Relaxed structures: Pm-3m SrTl(110) on F-43m BeTe(110)

1 cell of SrTl(110) on 1 of BeTe(110), with [001] along [1-10]; the film is strained by −1.0% and −1.0% in the plane and +0.7% along its normal. The learned potential PET-MAD placed the film on the substrate, for up to three pairs of terminations. DFT then relaxed up to 6 Å on each side of the interface, with the rest of the substrate held and the rest of the film rigid, and the same atoms of each slab alone.

The strained slab of Pm-3m SrTl(110) alone (5 Sr and 5 Tl atoms), relaxed in r2SCAN+rVV10:
10
Lattice="3.9915 0 0 0 5.6448 0 0 0 25.6" pbc="T T F"
Sr 3.927 3.155 6.949
Tl 1.929 0.342 7.183
Tl 1.933 3.132 9.791
Sr 3.925 0.31 9.989
Tl 1.929 0.315 12.797
Sr 3.925 3.137 12.797
Sr 3.923 0.314 15.608
Tl 1.933 3.138 15.817
Tl 1.929 0.336 18.399
Sr 3.925 3.152 18.651
